Relaxed surfaces of Hf6CN5 (C2/m)

Miller indices refer to the conventional cell with roughly a = 5.6 Å, b = 9.7 Å, c = 5.6 Å, beta = 109.3°. A slab's termination, or an adsorbate's site, needn't be the most stable one. Unless it was free, the lattice is the bulk crystal's, which may come from another functional.

A (131) slab (4 C, 24 Hf and 20 N atoms), relaxed in r2SCAN:
48
Lattice="7.1893 0 0 -2.8782 8.6277 0 0 0 21.8831" pbc="T T F"
N 2.144 0.707 7.526
N 6.472 2.137 7.494
C 3.595 3.598 7.45
N 0.718 5.043 7.521
N -2.158 6.49 7.53
N 2.176 7.911 7.502
Hf 7.181 0.009 7.642
Hf 4.298 1.461 7.643
Hf 1.456 2.884 7.636
Hf 5.737 4.296 7.643
Hf 2.888 5.725 7.638
Hf 0.006 7.188 7.639
N 7.185 0.008 9.697
N 4.324 1.444 9.716
N 1.432 2.878 9.701
N -1.437 4.308 9.716
N 2.881 5.75 9.706
C 0 7.189 9.734
Hf 2.171 0.698 9.879
Hf -0.715 2.157 9.876
Hf 3.587 3.599 9.869
Hf 0.716 5.06 9.88
Hf -2.139 6.48 9.881
Hf 2.138 7.895 9.881
Hf -0.009 0.025 12.004
Hf 4.335 1.456 12.002
Hf 1.423 2.871 12.002
Hf -1.432 4.291 12.003
Hf 2.886 5.752 12.015
Hf -0.001 7.194 12.007
C -0.716 2.162 12.149
N 2.167 0.715 12.186
N 3.592 3.601 12.177
N 0.721 5.043 12.167
N -2.147 6.473 12.182
N 2.15 7.907 12.167
Hf 2.17 0.715 14.241
Hf -0.722 2.163 14.244
Hf 3.585 3.626 14.245
Hf 0.736 5.055 14.24
Hf 5.017 6.467 14.247
Hf 2.175 7.89 14.24
N 0.018 0.016 14.357
N 4.298 1.44 14.381
N 1.442 2.861 14.353
N -1.434 4.308 14.363
C 2.878 5.753 14.433
N 0.001 7.214 14.389

A (131) slab with H added as an adsorbate (4 C, 1 H, 24 Hf and 20 N atoms), relaxed in r2SCAN with the first 24 atoms held:
49
Lattice="7.1893 0 0 -2.8782 8.6277 0 0 0 21.8831" pbc="T T F"
N 6.472 2.137 6.244
C 3.595 3.598 6.2
N 2.144 0.707 6.276
N 0.718 5.043 6.271
N -2.158 6.49 6.28
N 2.176 7.911 6.252
Hf 7.181 0.009 6.392
Hf 4.298 1.461 6.393
Hf 1.456 2.884 6.386
Hf 5.737 4.296 6.393
Hf 2.888 5.725 6.388
Hf 0.006 7.188 6.389
N 7.185 0.008 8.447
N 4.324 1.444 8.466
N 1.432 2.878 8.451
N -1.437 4.308 8.466
N 2.881 5.75 8.456
C 0 7.189 8.484
Hf 2.171 0.698 8.629
Hf -0.715 2.157 8.626
Hf 3.587 3.599 8.619
Hf 0.716 5.06 8.63
Hf -2.139 6.48 8.631
Hf 2.138 7.895 8.631
Hf -1.422 4.291 10.749
Hf 0.015 0.032 10.762
Hf 4.311 1.441 10.763
Hf 1.435 2.842 10.757
Hf 2.88 5.75 10.763
Hf -0.014 7.223 10.761
N 2.159 0.715 10.918
C 6.467 2.155 10.894
N 3.599 3.598 10.928
N 0.723 5.045 10.913
N -2.151 6.472 10.934
N 2.153 7.907 10.919
Hf -0.718 2.158 12.992
Hf 3.584 3.62 13.002
Hf 0.734 5.049 12.983
Hf 5.019 6.466 13.003
Hf 2.17 7.885 12.995
N 0.003 0.008 13.064
N 4.31 1.438 13.09
N 1.442 2.87 13.057
N -1.433 4.305 13.104
N 0.002 7.202 13.094
Hf 2.173 0.711 13.218
C 2.876 5.751 13.164
H 2.118 0.739 15.121

A (131) slab with H added as an adsorbate (4 C, 1 H, 24 Hf and 20 N atoms), relaxed in r2SCAN with the first 24 atoms held:
49
Lattice="7.1893 0 0 -2.8782 8.6277 0 0 0 21.8831" pbc="T T F"
N 6.472 2.137 6.244
C 3.595 3.598 6.2
N 2.144 0.707 6.276
N 0.718 5.043 6.271
N -2.158 6.49 6.28
N 2.176 7.911 6.252
Hf 7.181 0.009 6.392
Hf 4.298 1.461 6.393
Hf 1.456 2.884 6.386
Hf 5.737 4.296 6.393
Hf 2.888 5.725 6.388
Hf 0.006 7.188 6.389
N 7.185 0.008 8.447
N 4.324 1.444 8.466
N 1.432 2.878 8.451
N -1.437 4.308 8.466
N 2.881 5.75 8.456
C 0 7.189 8.484
Hf 2.171 0.698 8.629
Hf -0.715 2.157 8.626
Hf 3.587 3.599 8.619
Hf 0.716 5.06 8.63
Hf -2.139 6.48 8.631
Hf 2.138 7.895 8.631
Hf 0 0.025 10.745
Hf 4.331 1.457 10.745
Hf 1.413 2.906 10.755
Hf -1.4 4.307 10.766
Hf 2.852 5.737 10.776
Hf 0.015 7.158 10.761
N 2.167 0.713 10.926
C -0.718 2.162 10.896
N 3.601 3.605 10.925
N 0.721 5.04 10.917
N -2.155 6.471 10.934
N 2.155 7.906 10.917
Hf 2.169 0.715 12.979
Hf -0.715 2.171 12.995
Hf 3.589 3.623 12.997
N 5.733 4.307 13.043
Hf 5.025 6.465 13
Hf 2.179 7.897 12.994
N 0.023 0.017 13.098
N 4.3 1.444 13.119
N 1.449 2.853 13.066
C 2.891 5.758 13.148
N 0.009 7.225 13.101
Hf 0.738 5.059 13.238
H 0.513 4.948 15.124

A (131) slab with S added as an adsorbate (4 C, 24 Hf, 20 N and 1 S atoms), relaxed in r2SCAN with the first 24 atoms held:
49
Lattice="7.1893 0 0 -2.8782 8.6277 0 0 0 21.8831" pbc="T T F"
N 6.472 2.137 6.244
C 3.595 3.598 6.2
N 2.144 0.707 6.276
N 0.718 5.043 6.271
N -2.158 6.49 6.28
N 2.176 7.911 6.252
Hf 7.181 0.009 6.392
Hf 4.298 1.461 6.393
Hf 1.456 2.884 6.386
Hf 5.737 4.296 6.393
Hf 2.888 5.725 6.388
Hf 0.006 7.188 6.389
N 7.185 0.008 8.447
N 4.324 1.444 8.466
N 1.432 2.878 8.451
N -1.437 4.308 8.466
N 2.881 5.75 8.456
C 0 7.189 8.484
Hf 2.171 0.698 8.629
Hf -0.715 2.157 8.626
Hf 3.587 3.599 8.619
Hf 0.716 5.06 8.63
Hf -2.139 6.48 8.631
Hf 2.138 7.895 8.631
Hf 0.02 0.029 10.76
Hf 4.305 1.462 10.774
Hf 1.448 2.863 10.765
Hf 5.732 4.283 10.764
Hf 2.89 5.705 10.784
Hf -0.007 7.226 10.769
C -0.719 2.157 10.879
N 0.707 5.051 10.926
N 2.167 7.891 10.919
N 2.153 0.716 10.985
N 3.607 3.59 10.984
N -2.152 6.468 10.962
N 4.395 1.379 12.917
N 1.363 2.924 12.916
Hf -0.72 2.16 12.982
Hf 0.724 5.041 13.002
Hf 5.02 6.459 13.031
Hf 2.174 7.89 13.002
N 0.024 0.014 13.106
N 5.738 4.298 13.115
N 0.004 7.229 13.133
C 2.874 5.732 13.17
Hf 2.199 0.766 13.268
Hf 3.542 3.555 13.266
S 2.844 2.082 15.297

A (131) slab with S added as an adsorbate (4 C, 24 Hf, 20 N and 1 S atoms), relaxed in r2SCAN with the first 24 atoms held:
49
Lattice="7.1893 0 0 -2.8782 8.6277 0 0 0 21.8831" pbc="T T F"
N 6.472 2.137 6.244
C 3.595 3.598 6.2
N 2.144 0.707 6.276
N 0.718 5.043 6.271
N -2.158 6.49 6.28
N 2.176 7.911 6.252
Hf 7.181 0.009 6.392
Hf 4.298 1.461 6.393
Hf 1.456 2.884 6.386
Hf 5.737 4.296 6.393
Hf 2.888 5.725 6.388
Hf 0.006 7.188 6.389
N 7.185 0.008 8.447
N 4.324 1.444 8.466
N 1.432 2.878 8.451
N -1.437 4.308 8.466
N 2.881 5.75 8.456
C 0 7.189 8.484
Hf 2.171 0.698 8.629
Hf -0.715 2.157 8.626
Hf 3.587 3.599 8.619
Hf 0.716 5.06 8.63
Hf -2.139 6.48 8.631
Hf 2.138 7.895 8.631
Hf 0.022 0.035 10.772
Hf 4.304 1.437 10.779
Hf 1.443 2.829 10.769
Hf -1.419 4.289 10.76
Hf 2.875 5.748 10.772
Hf -0.021 7.237 10.772
N 2.154 0.714 10.916
C 6.468 2.155 10.905
N 3.605 3.598 10.948
N 0.722 5.044 10.928
N 2.15 7.904 10.939
N -2.156 6.47 10.951
N 4.333 1.44 13.05
Hf -0.706 2.146 13.014
N 1.444 2.886 13.02
Hf 3.582 3.603 13.032
Hf 0.73 5.043 13.004
Hf 5.022 6.476 13.03
Hf 2.155 7.89 13.026
N 4.294 8.622 13.031
N -1.433 4.305 13.097
N 0.006 7.179 13.06
C 2.874 5.749 13.154
Hf 2.165 0.714 13.449
S 2.091 0.767 15.719

A (10-1) slab (4 C, 24 Hf and 20 N atoms), relaxed in r2SCAN:
48
Lattice="6.4279 0 0 0 9.6476 0 0 0 21.9115" pbc="T T F"
N 1.618 1.585 7.508
N 4.807 1.594 7.537
N 1.603 4.824 7.533
C 4.822 4.824 7.465
N 1.618 8.063 7.508
N 4.807 8.054 7.537
Hf 3.212 0 7.674
Hf 6.425 0 7.657
Hf 3.225 3.229 7.655
Hf 6.414 3.23 7.661
Hf 3.225 6.419 7.655
Hf 6.414 6.418 7.661
N 3.21 0 9.742
N 0.002 3.224 9.739
N 3.21 3.221 9.725
N 0.002 6.423 9.739
N 3.21 6.427 9.725
C 0.002 0 9.759
Hf 1.592 1.593 9.896
Hf 4.833 1.588 9.895
Hf 1.606 4.824 9.892
Hf 4.82 4.824 9.885
Hf 1.592 8.055 9.896
Hf 4.833 8.059 9.895
Hf 0.001 0 12.019
Hf 3.214 0 12.026
Hf 0.015 3.231 12.016
Hf 3.201 3.235 12.016
Hf 0.015 6.416 12.016
Hf 3.201 6.412 12.016
N 1.604 1.599 12.172
N 4.825 1.603 12.187
C 1.605 4.824 12.152
N 4.824 4.824 12.169
N 1.604 8.048 12.172
N 4.825 8.045 12.187
Hf 4.822 4.824 14.238
Hf 1.62 1.594 14.25
Hf 4.809 1.595 14.256
Hf 1.61 4.824 14.254
Hf 1.62 8.054 14.25
Hf 4.809 8.052 14.256
N 0.004 0 14.378
C 3.212 0 14.446
N 3.227 3.23 14.374
N 6.416 3.239 14.403
N 3.227 6.418 14.374
N 6.416 6.409 14.403

A (10-1) slab with H added as an adsorbate (4 C, 1 H, 24 Hf and 20 N atoms), relaxed in r2SCAN with the first 24 atoms held:
49
Lattice="6.4279 0 0 0 9.6476 0 0 0 21.9115" pbc="T T F"
C 4.822 4.824 6.215
N 1.618 1.585 6.258
N 4.807 1.594 6.287
N 1.603 4.824 6.283
N 1.618 8.063 6.258
N 4.807 8.054 6.287
Hf 3.212 0 6.424
Hf 6.425 0 6.407
Hf 3.225 3.229 6.405
Hf 6.414 3.23 6.411
Hf 3.225 6.419 6.405
Hf 6.414 6.418 6.411
C 0.002 0 8.509
N 3.21 0 8.492
N 0.002 3.224 8.489
N 3.21 3.221 8.475
N 0.002 6.423 8.489
N 3.21 6.427 8.475
Hf 1.592 1.593 8.646
Hf 4.833 1.588 8.645
Hf 1.606 4.824 8.642
Hf 4.82 4.824 8.635
Hf 1.592 8.055 8.646
Hf 4.833 8.059 8.645
Hf 0.002 0 10.767
Hf 3.214 0 10.774
Hf 3.223 3.26 10.784
Hf 6.422 3.259 10.786
Hf 3.222 6.388 10.784
Hf 6.421 6.388 10.786
N 1.605 1.612 10.918
N 4.824 1.606 10.94
C 1.608 4.823 10.906
N 4.823 4.823 10.924
N 1.605 8.036 10.917
N 4.824 8.041 10.939
Hf 1.618 1.59 12.993
Hf 4.808 1.592 13.013
Hf 1.616 4.824 13.013
Hf 1.618 8.058 12.992
Hf 4.807 8.055 13.013
N 0.001 0 13.119
N 0.002 3.229 13.112
N 3.216 3.22 13.083
N 0.002 6.418 13.111
N 3.215 6.428 13.082
C 3.212 0 13.179
Hf 4.83 4.823 13.243
H 4.781 4.824 15.141

A (10-1) slab with H added as an adsorbate (4 C, 1 H, 24 Hf and 20 N atoms), relaxed in r2SCAN with the first 24 atoms held:
49
Lattice="6.4279 0 0 0 9.6476 0 0 0 21.9115" pbc="T T F"
C 4.822 4.824 6.215
N 1.618 1.585 6.258
N 4.807 1.594 6.287
N 1.603 4.824 6.283
N 1.618 8.063 6.258
N 4.807 8.054 6.287
Hf 3.212 0 6.424
Hf 6.425 0 6.407
Hf 3.225 3.229 6.405
Hf 6.414 3.23 6.411
Hf 3.225 6.419 6.405
Hf 6.414 6.418 6.411
C 0.002 0 8.509
N 3.21 0 8.492
N 0.002 3.224 8.489
N 3.21 3.221 8.475
N 0.002 6.423 8.489
N 3.21 6.427 8.475
Hf 1.592 1.593 8.646
Hf 4.833 1.588 8.645
Hf 1.606 4.824 8.642
Hf 4.82 4.824 8.635
Hf 1.592 8.055 8.646
Hf 4.833 8.059 8.645
Hf 0.017 3.237 10.762
Hf 3.196 3.242 10.761
Hf 0.033 6.444 10.788
Hf 3.18 6.443 10.785
Hf 0.023 9.622 10.783
Hf 3.187 9.615 10.793
N 1.607 1.601 10.919
N 4.819 1.598 10.927
C 1.605 4.832 10.903
N 4.821 4.834 10.914
N 1.602 8.039 10.927
N 4.823 8.048 10.945
Hf 1.618 1.607 13.001
Hf 4.81 1.602 12.992
Hf 1.605 4.831 13.008
Hf 4.821 4.824 12.979
Hf 4.817 8.06 13.025
N 6.426 0.014 13.105
N 3.224 3.234 13.112
N 6.416 3.245 13.141
N 3.239 6.419 13.092
N 6.394 6.4 13.073
C 3.221 0.013 13.168
Hf 1.624 8.069 13.255
H 1.46 7.852 15.136

A (10-1) slab with S added as an adsorbate (4 C, 24 Hf, 20 N and 1 S atoms), relaxed in r2SCAN with the first 24 atoms held:
49
Lattice="6.4279 0 0 0 9.6476 0 0 0 21.9115" pbc="T T F"
C 4.822 4.824 6.215
N 1.618 1.585 6.258
N 4.807 1.594 6.287
N 1.603 4.824 6.283
N 1.618 8.063 6.258
N 4.807 8.054 6.287
Hf 3.212 0 6.424
Hf 6.425 0 6.407
Hf 3.225 3.229 6.405
Hf 6.414 3.23 6.411
Hf 3.225 6.419 6.405
Hf 6.414 6.418 6.411
C 0.002 0 8.509
N 3.21 0 8.492
N 0.002 3.224 8.489
N 3.21 3.221 8.475
N 0.002 6.423 8.489
N 3.21 6.427 8.475
Hf 1.592 1.593 8.646
Hf 4.833 1.588 8.645
Hf 1.606 4.824 8.642
Hf 4.82 4.824 8.635
Hf 1.592 8.055 8.646
Hf 4.833 8.059 8.645
Hf 3.23 3.258 10.78
Hf 6.415 3.256 10.783
Hf 3.225 6.413 10.786
Hf 6.415 6.413 10.792
Hf 3.237 9.627 10.798
Hf 6.408 9.63 10.787
N 1.608 1.608 10.945
C 1.608 4.821 10.895
N 1.605 8.05 10.922
N 4.824 1.604 10.974
N 4.822 4.828 10.986
N 4.824 8.051 11.001
N 0.085 6.432 12.938
N 3.13 6.445 12.938
Hf 1.623 1.6 13.018
Hf 4.816 1.604 13.044
Hf 1.61 4.845 12.997
Hf 1.608 8.052 13.008
N 6.427 0.004 13.138
N 3.231 3.242 13.125
N 6.414 3.253 13.148
C 3.214 0.002 13.195
Hf 4.826 4.896 13.302
Hf 4.796 7.991 13.266
S 4.828 6.336 15.32

A (10-1) slab with S added as an adsorbate (4 C, 24 Hf, 20 N and 1 S atoms), relaxed in r2SCAN with the first 24 atoms held:
49
Lattice="6.4279 0 0 0 9.6476 0 0 0 21.9115" pbc="T T F"
C 4.822 4.824 6.215
N 1.618 1.585 6.258
N 4.807 1.594 6.287
N 1.603 4.824 6.283
N 1.618 8.063 6.258
N 4.807 8.054 6.287
Hf 3.212 0 6.424
Hf 6.425 0 6.407
Hf 3.225 3.229 6.405
Hf 6.414 3.23 6.411
Hf 3.225 6.419 6.405
Hf 6.414 6.418 6.411
C 0.002 0 8.509
N 3.21 0 8.492
N 0.002 3.224 8.489
N 3.21 3.221 8.475
N 0.002 6.423 8.489
N 3.21 6.427 8.475
Hf 1.592 1.593 8.646
Hf 4.833 1.588 8.645
Hf 1.606 4.824 8.642
Hf 4.82 4.824 8.635
Hf 1.592 8.055 8.646
Hf 4.833 8.059 8.645
Hf 0 0 10.776
Hf 3.216 0 10.781
Hf 3.228 3.265 10.792
Hf 6.415 3.266 10.8
Hf 3.228 6.383 10.792
Hf 6.415 6.382 10.8
N 1.605 1.609 10.937
C 1.608 4.824 10.925
N 4.822 4.824 10.929
N 1.605 8.038 10.937
N 4.824 1.606 10.959
N 4.824 8.041 10.959
Hf 1.62 1.598 13.015
Hf 4.81 1.606 13.041
Hf 1.616 4.824 13.047
Hf 1.62 8.05 13.015
Hf 4.81 8.042 13.041
N 0.004 0 13.117
N 0.014 3.213 13.078
N 3.205 3.202 13.05
N 0.014 6.434 13.078
N 3.205 6.446 13.05
C 3.214 0 13.171
Hf 4.821 4.824 13.479
S 4.722 4.824 15.744
